Relaxed structures: Pbcn Mo2C(101) on R-3m PdCoO2(01-12)

2 cells of Mo2C(101) on 5 of PdCoO2(01-12), with [010] along [01-1-1]; the film is strained by +1.4% and +0.2% in the plane and −0.6% along its normal. The learned potential PET-MAD placed the film on the substrate, for up to three pairs of terminations. DFT then relaxed up to 6 Å on each side of the interface, with the rest of the substrate held and the rest of the film rigid, and the same atoms of each slab alone.

The interface (28 C, 25 Co, 56 Mo, 50 O and 25 Pd atoms), relaxed in r2SCAN+rVV10:
184
Lattice="0 6.133 0 -14.0851 0 0 0 0 35.84" pbc="T T F"
O -12.676 2.368 6.542
O -9.859 2.368 6.542
O -7.042 2.368 6.542
O -4.225 2.368 6.542
O -1.408 2.368 6.542
Pd -12.674 0.484 7.113
Pd -9.857 0.484 7.113
Pd -7.04 0.484 7.113
Pd -4.223 0.484 7.113
Pd -1.406 0.484 7.113
Co -11.267 3.41 7.085
Co -8.45 3.41 7.085
Co -5.633 3.41 7.085
Co -2.816 3.41 7.085
Co 0.001 3.41 7.085
O -12.675 4.635 7.529
O -9.858 4.635 7.529
O -7.041 4.635 7.529
O -4.224 4.635 7.529
O -1.407 4.635 7.529
O -11.268 3.045 8.888
O -8.45 3.045 8.888
O -5.633 3.045 8.888
O -2.816 3.045 8.888
O 0.001 3.045 8.888
Pd -11.267 1.116 9.419
Pd -8.45 1.116 9.419
Pd -5.633 1.116 9.419
Pd -2.816 1.116 9.419
Pd 0.001 1.116 9.419
Co -12.677 4.186 9.391
Co -9.86 4.186 9.391
Co -7.043 4.186 9.391
Co -4.226 4.186 9.391
Co -1.409 4.186 9.391
O -11.267 5.323 9.928
O -8.45 5.323 9.928
O -5.633 5.323 9.928
O -2.816 5.323 9.928
O 0.001 5.323 9.928
O -12.675 3.7 11.224
O -9.858 3.7 11.224
O -7.041 3.7 11.224
O -4.224 3.7 11.224
O -1.407 3.7 11.224
Pd -12.677 1.773 11.752
Pd -9.86 1.773 11.752
Pd -7.043 1.773 11.752
Pd -4.226 1.773 11.752
Pd -1.409 1.773 11.752
Co -11.268 4.839 11.752
Co -8.451 4.839 11.752
Co -5.634 4.839 11.752
Co -2.817 4.839 11.752
Co 0 4.839 11.752
O -12.675 5.983 12.285
O -9.86 5.983 12.288
O -7.04 5.982 12.299
O -4.231 5.985 12.275
O -1.407 5.984 12.266
O -11.277 4.344 13.575
O -8.445 4.347 13.578
O -5.628 4.34 13.582
O 0 4.345 13.566
O -2.819 4.356 13.56
Pd -8.419 2.393 14.049
Pd -2.815 2.417 14.034
Pd -14.08 2.409 14.064
Pd -11.314 2.394 14.059
Pd -5.631 2.4 14.104
Co -12.687 5.488 14.116
Co -9.863 5.501 14.119
Co -7.03 5.484 14.14
Co -4.223 5.503 14.104
Co -1.404 5.504 14.084
O -8.433 0.49 14.641
O -2.807 0.511 14.571
O -0.002 0.502 14.613
O -11.297 0.492 14.667
O -5.631 0.496 14.703
O -12.722 4.967 15.947
O -4.191 4.981 15.903
O -1.403 4.995 15.896
O -9.883 4.985 15.953
O -6.999 4.952 15.997
Pd -9.894 3.006 16.191
Pd -1.383 3.058 16.314
Pd -4.195 3.039 16.364
Pd -12.718 3.039 16.507
Pd -6.962 2.977 16.462
Co -2.801 6.078 16.505
Co -11.346 6.035 16.577
Co -8.42 6.035 16.578
Co -5.574 6.024 16.627
Co -0.01 6.074 16.566
O -9.886 1.058 16.876
O -4.146 1.15 17.02
O -1.396 1.15 16.987
O -6.996 1.038 17.213
O -12.792 1.149 17.177
Mo -2.813 1.8 18.423
Mo -9.936 2.059 18.529
C -11.872 5.097 18.544
C -4.977 5.063 18.499
C -1.355 3.336 18.62
C -8.468 3.432 18.583
Mo -2.941 4.788 18.624
Mo -9.845 4.97 18.559
Mo -14.026 1.736 18.741
Mo -13.905 4.739 18.944
Mo -6.958 4.877 18.893
Mo -7.045 2.019 19.014
Mo -4.853 3.333 19.975
Mo -11.845 3.377 19.995
Mo -4.748 0.244 20.134
Mo -11.8 0.27 20.179
C -13.892 0.293 20.27
C -6.835 0.308 20.307
C -3.328 1.818 20.372
C -10.37 1.868 20.483
Mo -1.869 0.237 20.586
Mo -8.925 0.291 20.588
Mo -1.837 3.296 20.71
Mo -8.902 3.361 20.745
Mo -13.791 1.895 21.749
Mo -6.692 1.858 21.783
Mo -13.738 4.963 21.823
Mo -6.691 4.952 21.837
C -12.321 3.393 22.043
C -5.259 3.385 22.03
C -1.739 4.911 22.088
C -8.78 4.955 22.104
Mo -3.822 4.924 22.343
Mo -10.858 1.906 22.441
Mo -3.79 1.884 22.395
Mo -10.889 4.946 22.356
Mo -8.649 3.366 23.529
Mo -1.607 3.366 23.529
Mo -8.627 0.309 23.556
Mo -1.585 0.309 23.556
C -10.709 0.301 23.823
C -3.667 0.301 23.823
C -7.183 1.86 23.825
C -0.14 1.86 23.825
Mo -12.79 0.292 24.085
Mo -5.747 0.292 24.085
Mo -12.771 3.364 24.121
Mo -5.728 3.364 24.121
Mo -10.567 1.856 25.261
Mo -3.525 1.856 25.261
Mo -10.539 4.94 25.282
Mo -3.497 4.94 25.282
C -12.632 4.92 25.531
C -5.589 4.92 25.531
C -9.133 3.372 25.58
C -2.091 3.372 25.58
Mo -7.688 1.856 25.849
Mo -0.645 1.856 25.849
Mo -7.663 4.905 25.818
Mo -0.621 4.905 25.818
Mo -12.514 3.401 27.016
Mo -5.471 3.401 27.016
Mo -12.47 0.243 27.061
Mo -5.428 0.243 27.061
C -7.517 0.285 27.303
C -0.475 0.285 27.303
C -11.044 1.842 27.294
C -4.002 1.842 27.294
Mo -9.589 0.291 27.514
Mo -2.546 0.291 27.514
Mo -9.549 3.328 27.625
Mo -2.507 3.328 27.625
Mo -7.258 1.993 28.512
Mo -0.215 1.993 28.512
Mo -7.465 4.796 28.629
Mo -0.423 4.796 28.629
C -9.502 4.951 29.003
C -2.459 4.951 29.003
Mo -11.518 4.98 29.068
Mo -4.476 4.98 29.068
Mo -11.711 1.876 29.159
Mo -4.668 1.876 29.159
C -12.994 3.483 29.291
C -5.951 3.483 29.291

The strained slab of Pbcn Mo2C(101) alone (28 C and 56 Mo atoms), relaxed in r2SCAN+rVV10:
84
Lattice="0 6.133 0 -14.0851 0 0 0 0 24" pbc="T T F"
C -8.375 3.5 6.478
C -1.332 3.5 6.478
Mo -9.635 1.884 6.662
Mo -2.592 1.884 6.662
C -11.898 4.948 6.799
C -4.856 4.948 6.799
Mo -9.87 4.954 6.805
Mo -2.827 4.954 6.805
Mo -13.895 4.811 7.163
Mo -6.853 4.811 7.163
Mo -7.052 2.039 7.336
Mo -0.01 2.039 7.336
Mo -11.8 3.313 8.195
Mo -4.758 3.313 8.195
Mo -11.79 0.294 8.284
Mo -4.747 0.294 8.284
C -13.857 0.283 8.507
C -6.814 0.283 8.507
C -10.308 1.84 8.525
C -3.266 1.84 8.525
Mo -8.897 0.249 8.757
Mo -1.854 0.249 8.757
Mo -8.868 3.42 8.773
Mo -1.826 3.42 8.773
Mo -13.692 1.864 9.966
Mo -6.649 1.864 9.966
Mo -13.716 4.924 10.013
Mo -6.673 4.924 10.013
C -12.252 3.379 10.229
C -5.209 3.379 10.229
C -8.75 4.927 10.286
C -1.707 4.926 10.286
Mo -10.836 4.946 10.541
Mo -3.794 4.946 10.541
Mo -10.789 1.873 10.557
Mo -3.747 1.873 10.557
Mo -8.59 0.31 11.732
Mo -1.547 0.31 11.732
Mo -8.612 3.367 11.706
Mo -1.569 3.367 11.706
C -10.671 0.302 12
C -3.629 0.302 12
C -7.145 1.86 12.001
C -0.102 1.86 12.001
Mo -12.752 0.293 12.262
Mo -5.709 0.293 12.262
Mo -12.733 3.365 12.298
Mo -5.69 3.365 12.298
Mo -10.53 1.857 13.437
Mo -3.487 1.857 13.437
Mo -10.501 4.941 13.459
Mo -3.459 4.941 13.459
C -12.594 4.921 13.707
C -5.551 4.921 13.707
C -9.095 3.373 13.756
C -2.053 3.373 13.756
Mo -7.65 1.857 14.025
Mo -0.607 1.857 14.025
Mo -7.625 4.906 13.995
Mo -0.583 4.906 13.995
Mo -12.432 0.244 15.238
Mo -5.39 0.244 15.238
Mo -12.476 3.402 15.193
Mo -5.434 3.402 15.193
C -7.479 0.286 15.48
C -0.437 0.286 15.48
C -11.006 1.842 15.471
C -3.964 1.842 15.471
Mo -9.551 0.292 15.691
Mo -2.509 0.292 15.691
Mo -9.511 3.329 15.802
Mo -2.469 3.329 15.802
Mo -7.22 1.994 16.689
Mo -0.177 1.994 16.689
Mo -7.427 4.797 16.805
Mo -0.385 4.797 16.805
Mo -11.48 4.981 17.244
C -9.464 4.952 17.179
Mo -4.438 4.981 17.244
C -2.421 4.952 17.179
Mo -11.673 1.877 17.335
Mo -4.63 1.877 17.335
C -12.956 3.484 17.468
C -5.913 3.484 17.468

The interface (28 C, 25 Co, 56 Mo, 50 O and 25 Pd atoms), relaxed in r2SCAN+rVV10:
184
Lattice="0 6.133 0 -14.0851 0 0 0 0 38.4" pbc="T T F"
O -12.676 2.368 7.655
O -9.859 2.368 7.655
O -7.042 2.368 7.655
O -4.225 2.368 7.655
O -1.408 2.368 7.655
Pd -12.674 0.484 8.226
Pd -9.857 0.484 8.226
Pd -7.04 0.484 8.226
Pd -4.223 0.484 8.226
Pd -1.406 0.484 8.226
Co -11.267 3.41 8.198
Co -8.45 3.41 8.198
Co -5.633 3.41 8.198
Co -2.816 3.41 8.198
Co 0.001 3.41 8.198
O -12.675 4.635 8.642
O -9.858 4.635 8.642
O -7.041 4.635 8.642
O -4.224 4.635 8.642
O -1.407 4.635 8.642
O -11.268 3.045 10.001
O -8.45 3.045 10.001
O -5.633 3.045 10.001
O -2.816 3.045 10.001
O 0.001 3.045 10.001
Pd -11.267 1.116 10.533
Pd -8.45 1.116 10.533
Pd -5.633 1.116 10.533
Pd -2.816 1.116 10.533
Pd 0.001 1.116 10.533
Co -12.677 4.186 10.504
Co -9.86 4.186 10.504
Co -7.043 4.186 10.504
Co -4.226 4.186 10.504
Co -1.409 4.186 10.504
O -11.267 5.323 11.041
O -8.45 5.323 11.041
O -5.633 5.323 11.041
O -2.816 5.323 11.041
O 0.001 5.323 11.041
O -12.675 3.7 12.337
O -9.858 3.7 12.337
O -7.041 3.7 12.337
O -4.224 3.7 12.337
O -1.407 3.7 12.337
Pd -12.677 1.773 12.866
Pd -9.86 1.773 12.866
Pd -7.043 1.773 12.866
Pd -4.226 1.773 12.866
Pd -1.409 1.773 12.866
Co -11.268 4.839 12.866
Co -8.451 4.839 12.866
Co -5.634 4.839 12.866
Co -2.817 4.839 12.866
Co 0 4.839 12.866
O -12.68 5.983 13.419
O -9.86 5.985 13.391
O -7.044 5.981 13.398
O -4.228 5.981 13.379
O -1.401 5.982 13.389
O -14.068 4.341 14.703
O -5.643 4.335 14.683
O -2.81 4.35 14.675
O -11.265 4.375 14.699
O -8.466 4.355 14.687
Pd -11.287 2.437 15.186
Pd -8.427 2.414 15.167
Pd -5.653 2.405 15.197
Pd -2.819 2.413 15.151
Pd -0.003 2.398 15.209
Co -9.864 5.532 15.224
Co -7.052 5.473 15.223
Co -4.233 5.49 15.179
Co -1.391 5.487 15.216
Co -12.666 5.505 15.263
O -2.815 0.501 15.65
O -11.279 0.546 15.748
O -8.428 0.515 15.742
O -5.649 0.488 15.703
O -14.076 0.491 15.818
O -4.249 4.933 17.012
O -9.854 5.049 17.046
O -1.405 4.971 17.028
O -7.061 4.936 17.073
O -12.65 4.996 17.181
Pd -9.731 3.019 17.421
Pd -4.251 2.935 17.537
Pd -1.479 3.019 17.547
Co -2.819 6.111 17.516
Pd -12.879 2.891 17.615
Co -8.4 6.113 17.64
Co -5.696 6.115 17.59
Co -11.239 0.183 17.709
Co -0.043 6.083 17.747
Pd -6.992 2.982 17.762
O -4.245 1.014 18.123
O -1.498 1.099 18.195
O -9.727 1.165 18.253
O -6.973 1.039 18.382
O -12.769 1.03 18.506
Mo -11.334 4.365 18.887
Mo -4.246 5.141 19.192
Mo -9.479 0.005 19.915
Mo -1.983 0.095 19.884
C -0.52 4.817 19.948
Mo -9.079 3.205 20.041
C -7.849 4.834 19.962
C -4.156 3.258 20.073
Mo -2.044 3.337 20.097
Mo -6.42 0.166 20.249
Mo -13.063 0.057 20.349
C -11.14 3.03 20.314
Mo -13.239 3.333 20.523
Mo -6.235 3.427 20.505
Mo -3.995 1.799 21.557
Mo -11.088 4.74 21.654
Mo -3.968 4.824 21.667
C -13.136 1.665 21.837
Mo -11.028 1.731 21.801
C -6.088 1.72 21.754
C -9.598 0.156 21.948
C -2.513 0.228 21.892
Mo -8.156 1.727 22.14
Mo -1.117 1.787 22.121
Mo -8.102 4.845 22.164
Mo -1.06 4.807 22.169
Mo -13.003 0.145 23.312
Mo -5.945 0.2 23.289
Mo -12.987 3.201 23.387
Mo -5.925 3.212 23.356
C -8 3.235 23.613
C -0.981 3.244 23.629
C -11.565 4.768 23.668
C -4.505 4.806 23.667
Mo -3.031 0.181 23.925
Mo -10.085 3.243 23.931
Mo -3.058 3.231 23.882
Mo -10.073 0.118 23.987
Mo -7.856 1.722 25.1
Mo -0.814 1.722 25.1
Mo -7.878 4.798 25.073
Mo -0.836 4.798 25.073
C -13.454 0.172 25.369
C -6.412 0.172 25.369
C -9.938 1.73 25.368
C -2.895 1.73 25.368
Mo -12.018 1.739 25.629
Mo -4.976 1.739 25.629
Mo -11.999 4.8 25.665
Mo -4.957 4.8 25.665
Mo -9.805 0.162 26.776
Mo -2.762 0.162 26.776
Mo -9.775 3.199 26.844
Mo -2.732 3.199 26.844
C -11.86 3.253 27.113
C -4.817 3.253 27.113
C -8.364 4.781 27.104
C -1.322 4.781 27.104
Mo -13.963 0.178 27.386
Mo -6.92 0.178 27.386
Mo -13.932 3.26 27.369
Mo -6.889 3.26 27.369
Mo -11.677 1.738 28.604
Mo -4.634 1.738 28.604
Mo -11.664 4.835 28.601
Mo -4.621 4.835 28.601
C -13.789 1.704 28.835
C -6.746 1.704 28.835
C -10.248 0.208 28.916
C -3.205 0.208 28.916
Mo -8.848 1.711 28.997
Mo -1.806 1.711 28.997
Mo -8.783 4.856 29.117
Mo -1.741 4.856 29.117
Mo -13.538 6.095 30.034
Mo -6.496 6.095 30.034
Mo -13.813 3.272 30.151
Mo -6.771 3.272 30.151
Mo -10.842 3.244 30.522
C -8.802 3.188 30.484
Mo -3.799 3.244 30.522
C -1.76 3.188 30.484
C -12.276 4.651 30.706
C -5.233 4.651 30.706

The strained slab of Pbcn Mo2C(101) alone (28 C and 56 Mo atoms), relaxed in r2SCAN+rVV10:
84
Lattice="0 6.133 0 -14.0851 0 0 0 0 25.6" pbc="T T F"
Mo -11.754 5.098 7.005
Mo -4.712 5.098 7.006
C -8.129 4.69 7.711
C -1.086 4.69 7.711
Mo -9.575 0.006 7.813
Mo -2.532 0.006 7.814
C -11.672 3.227 7.852
C -4.63 3.227 7.852
Mo -9.552 3.196 7.98
Mo -2.51 3.196 7.98
Mo -13.712 3.326 8.42
Mo -6.669 3.326 8.42
Mo -13.722 6.044 8.456
Mo -6.68 6.044 8.456
Mo -11.498 1.708 9.373
Mo -4.456 1.708 9.373
Mo -11.483 4.761 9.48
Mo -4.44 4.761 9.48
C -13.57 1.652 9.7
C -6.527 1.652 9.7
C -10.02 0.169 9.769
C -2.978 0.169 9.769
Mo -8.624 1.745 9.94
Mo -1.581 1.745 9.94
Mo -8.597 4.732 10.036
Mo -1.554 4.732 10.036
Mo -13.426 0.124 11.175
Mo -6.384 0.124 11.175
Mo -13.431 3.164 11.206
Mo -6.388 3.164 11.206
C -8.472 3.174 11.484
C -1.429 3.174 11.484
C -12.003 4.733 11.516
C -4.961 4.732 11.516
Mo -10.547 0.119 11.784
Mo -3.505 0.119 11.784
Mo -10.561 3.175 11.758
Mo -3.518 3.175 11.758
Mo -8.337 4.741 12.931
Mo -1.294 4.741 12.931
Mo -8.315 1.665 12.957
Mo -1.272 1.665 12.957
C -13.913 0.115 13.226
C -6.87 0.115 13.226
C -10.396 1.673 13.225
C -3.354 1.673 13.225
Mo -12.477 1.682 13.487
Mo -5.434 1.682 13.487
Mo -12.458 4.743 13.523
Mo -5.415 4.743 13.523
Mo -10.263 0.105 14.634
Mo -3.221 0.105 14.634
Mo -10.233 3.142 14.701
Mo -3.191 3.142 14.701
C -12.318 3.196 14.971
C -5.276 3.196 14.971
C -8.823 4.724 14.962
C -1.78 4.724 14.962
Mo -7.379 0.121 15.244
Mo -0.336 0.121 15.244
Mo -7.348 3.203 15.226
Mo -0.305 3.203 15.226
Mo -12.135 1.681 16.462
Mo -5.093 1.681 16.462
Mo -12.122 4.778 16.459
Mo -5.08 4.778 16.459
C -7.205 1.647 16.693
C -0.162 1.647 16.693
C -10.707 0.151 16.774
C -3.664 0.151 16.774
Mo -9.307 1.654 16.855
Mo -2.264 1.654 16.855
Mo -9.242 4.799 16.975
Mo -2.199 4.799 16.975
Mo -13.997 6.038 17.891
Mo -6.954 6.038 17.891
Mo -7.229 3.215 18.008
Mo -0.186 3.215 18.008
C -9.261 3.131 18.342
C -2.218 3.131 18.342
Mo -11.3 3.186 18.38
Mo -4.258 3.186 18.38
C -12.734 4.594 18.564
C -5.692 4.594 18.564

The interface (28 C, 25 Co, 56 Mo, 50 O and 25 Pd atoms), relaxed in r2SCAN+rVV10:
184
Lattice="0 6.133 0 -14.0851 0 0 0 0 38.4" pbc="T T F"
O -12.676 2.368 7.603
O -9.859 2.368 7.603
O -7.042 2.368 7.603
O -4.225 2.368 7.603
O -1.408 2.368 7.603
Co -11.267 3.41 8.146
Co -8.45 3.41 8.146
Co -5.633 3.41 8.146
Co -2.816 3.41 8.146
Co 0.001 3.41 8.146
Pd -12.674 0.484 8.174
Pd -9.857 0.484 8.174
Pd -7.04 0.484 8.174
Pd -4.223 0.484 8.174
Pd -1.406 0.484 8.174
O -12.675 4.635 8.589
O -9.858 4.635 8.589
O -7.041 4.635 8.589
O -4.224 4.635 8.589
O -1.407 4.635 8.589
O -11.268 3.045 9.948
O -8.45 3.045 9.948
O -5.633 3.045 9.948
O -2.816 3.045 9.948
O 0.001 3.045 9.948
Pd -11.267 1.116 10.48
Pd -8.45 1.116 10.48
Pd -5.633 1.116 10.48
Pd -2.816 1.116 10.48
Pd 0.001 1.116 10.48
Co -12.677 4.186 10.452
Co -9.86 4.186 10.452
Co -7.043 4.186 10.452
Co -4.226 4.186 10.452
Co -1.409 4.186 10.452
O -11.267 5.323 10.989
O -8.45 5.323 10.989
O -5.633 5.323 10.989
O -2.816 5.323 10.989
O 0.001 5.323 10.989
O -12.675 3.7 12.285
O -9.858 3.7 12.285
O -7.041 3.7 12.285
O -4.224 3.7 12.285
O -1.407 3.7 12.285
Pd -12.677 1.773 12.813
Pd -9.86 1.773 12.813
Pd -7.043 1.773 12.813
Pd -4.226 1.773 12.813
Pd -1.409 1.773 12.813
Co -11.268 4.839 12.813
Co -8.451 4.839 12.813
Co -5.634 4.839 12.813
Co -2.817 4.839 12.813
Co 0 4.839 12.813
O -12.671 5.984 13.331
O -7.041 5.983 13.343
O -4.23 5.984 13.34
O -1.41 5.984 13.324
O -9.861 5.98 13.36
O -11.274 4.339 14.648
O -8.451 4.339 14.636
O -5.62 4.341 14.635
O -2.818 4.357 14.628
O -0.006 4.361 14.625
Pd -8.466 2.391 15.127
Pd -5.61 2.398 15.147
Pd -2.824 2.417 15.118
Pd 0 2.422 15.11
Co -1.42 5.518 15.149
Pd -11.262 2.405 15.196
Co -12.69 5.503 15.156
Co -9.862 5.477 15.183
Co -7.027 5.488 15.169
Co -4.211 5.498 15.172
O -0.012 0.517 15.635
O -11.265 0.487 15.746
O -8.453 0.481 15.685
O -5.618 0.494 15.742
O -2.819 0.52 15.654
O -12.747 4.995 16.947
O -6.985 4.957 16.977
O -4.165 4.965 16.983
O -1.431 5.021 16.963
O -9.887 4.892 17.059
Pd -6.981 2.981 17.373
Pd -1.45 3.035 17.393
Pd -12.7 3.059 17.475
Pd -9.873 2.869 17.631
Pd -4.226 2.969 17.588
Co -8.413 6.034 17.577
Co -5.559 6.032 17.636
Co -11.354 6.054 17.596
Co -0.029 6.124 17.573
Co -2.813 0.012 17.652
O -7.017 1.063 18.119
O -1.377 1.147 18.113
O -12.757 1.17 18.109
O -9.873 0.864 18.27
O -4.223 1.071 18.268
C -8.646 3.447 19.284
C -5.06 4.976 19.399
C -11.901 5.055 19.448
Mo -9.866 5.109 19.371
C -1.323 3.408 19.452
Mo -2.977 4.721 19.48
Mo -14.08 1.821 19.606
Mo -7.069 4.899 19.673
Mo -7.164 2.127 19.848
Mo -13.947 4.791 19.771
Mo -4.847 0.379 20.778
Mo -11.87 3.331 20.793
Mo -4.959 3.282 20.763
Mo -11.891 0.322 20.986
C -6.947 0.35 21.045
C -14.034 0.298 21.063
C -10.451 1.829 21.077
C -3.415 1.835 21.058
Mo -2.018 0.262 21.343
Mo -9.025 0.331 21.421
Mo -1.966 3.249 21.412
Mo -9.058 3.354 21.372
Mo -13.856 1.866 22.5
Mo -6.727 1.811 22.555
Mo -13.813 4.941 22.592
Mo -6.751 4.957 22.556
C -12.379 3.38 22.796
C -5.328 3.391 22.806
C -8.837 4.923 22.839
C -1.818 4.914 22.822
Mo -3.891 1.868 23.131
Mo -3.892 4.934 23.084
Mo -10.94 4.955 23.085
Mo -10.912 1.904 23.166
Mo -8.701 0.289 24.329
Mo -1.664 0.306 24.307
Mo -8.719 3.347 24.265
Mo -1.665 3.363 24.279
C -10.791 0.29 24.569
C -3.748 0.29 24.569
C -7.264 1.849 24.57
C -0.222 1.849 24.57
Mo -12.871 0.281 24.831
Mo -5.829 0.281 24.831
Mo -12.852 3.353 24.867
Mo -5.809 3.353 24.867
Mo -10.64 1.847 25.998
Mo -3.598 1.847 25.998
Mo -10.633 4.911 26.018
Mo -3.59 4.911 26.018
C -9.182 3.36 26.273
C -2.139 3.36 26.273
C -12.726 4.909 26.291
C -5.684 4.909 26.291
Mo -7.761 1.838 26.614
Mo -0.719 1.838 26.614
Mo -7.765 4.932 26.593
Mo -0.723 4.932 26.593
Mo -12.604 3.351 27.734
Mo -5.561 3.351 27.734
Mo -12.57 0.198 27.832
Mo -5.528 0.198 27.832
C -11.147 1.789 28.004
C -4.104 1.789 28.004
C -7.626 0.314 28.111
C -0.583 0.314 28.111
Mo -9.71 3.374 28.282
Mo -2.667 3.374 28.282
Mo -9.711 0.211 28.38
Mo -2.669 0.211 28.38
Mo -7.451 1.996 29.392
Mo -0.408 1.996 29.392
Mo -7.485 4.787 29.375
Mo -0.442 4.787 29.375
Mo -11.615 4.918 29.837
Mo -4.572 4.918 29.837
C -9.504 4.934 29.942
C -2.462 4.934 29.942
Mo -11.584 1.953 29.954
Mo -4.541 1.953 29.954
C -13.036 3.392 29.965
C -5.993 3.392 29.965
Mo -9.422 3.091 30.761
Mo -2.38 3.091 30.761

The strained slab of Pbcn Mo2C(101) alone (28 C and 56 Mo atoms), relaxed in r2SCAN+rVV10:
84
Lattice="0 6.133 0 -14.0851 0 0 0 0 25.6" pbc="T T F"
C -8.36 3.52 7.008
C -1.318 3.52 7.008
Mo -9.893 4.861 7.297
Mo -2.851 4.861 7.297
C -11.948 4.952 7.251
C -4.905 4.952 7.251
Mo -13.951 4.912 7.579
Mo -6.909 4.912 7.579
Mo -7.157 2.044 7.686
Mo -0.114 2.044 7.686
Mo -11.934 3.29 8.621
Mo -4.892 3.29 8.621
Mo -11.886 0.312 8.711
Mo -4.844 0.312 8.711
C -10.468 1.827 8.838
C -3.426 1.827 8.838
C -13.989 0.31 8.892
C -6.947 0.31 8.892
Mo -9.042 0.325 9.117
Mo -2 0.325 9.117
Mo -9.053 3.329 9.077
Mo -2.01 3.329 9.077
Mo -13.789 1.821 10.346
Mo -6.746 1.821 10.346
Mo -13.829 4.926 10.384
Mo -6.787 4.926 10.384
C -12.369 3.381 10.626
C -5.326 3.381 10.626
C -8.867 4.917 10.607
C -1.825 4.917 10.607
Mo -10.93 4.936 10.901
Mo -3.887 4.936 10.901
Mo -10.911 1.879 10.952
Mo -3.869 1.879 10.952
Mo -8.7 0.277 12.125
Mo -1.657 0.277 12.125
Mo -8.72 3.342 12.061
Mo -1.678 3.342 12.061
C -10.786 0.284 12.375
C -3.743 0.284 12.375
C -7.26 1.842 12.376
C -0.217 1.842 12.376
Mo -12.866 0.275 12.637
Mo -5.824 0.275 12.637
Mo -12.847 3.347 12.672
Mo -5.805 3.347 12.672
Mo -10.636 1.841 13.804
Mo -3.593 1.841 13.804
Mo -10.628 4.905 13.824
Mo -3.586 4.905 13.824
C -9.177 3.354 14.079
C -2.135 3.354 14.079
C -12.722 4.903 14.097
C -5.679 4.903 14.097
Mo -7.757 1.831 14.42
Mo -0.714 1.831 14.42
Mo -7.761 4.926 14.399
Mo -0.718 4.926 14.399
Mo -12.599 3.344 15.539
Mo -5.556 3.344 15.539
Mo -12.566 0.192 15.638
Mo -5.523 0.192 15.638
C -11.142 1.783 15.81
C -4.1 1.783 15.81
C -7.621 0.308 15.917
C -0.579 0.308 15.917
Mo -9.705 3.368 16.088
Mo -2.662 3.368 16.088
Mo -9.707 0.205 16.186
Mo -2.664 0.205 16.186
Mo -7.446 1.99 17.197
Mo -0.404 1.99 17.197
Mo -7.48 4.78 17.181
Mo -0.438 4.78 17.181
Mo -11.61 4.912 17.642
Mo -4.568 4.912 17.642
C -9.5 4.928 17.747
C -2.457 4.928 17.747
Mo -11.579 1.947 17.76
Mo -4.537 1.947 17.76
C -13.031 3.386 17.771
C -5.988 3.386 17.771
Mo -9.418 3.085 18.567
Mo -2.375 3.085 18.567
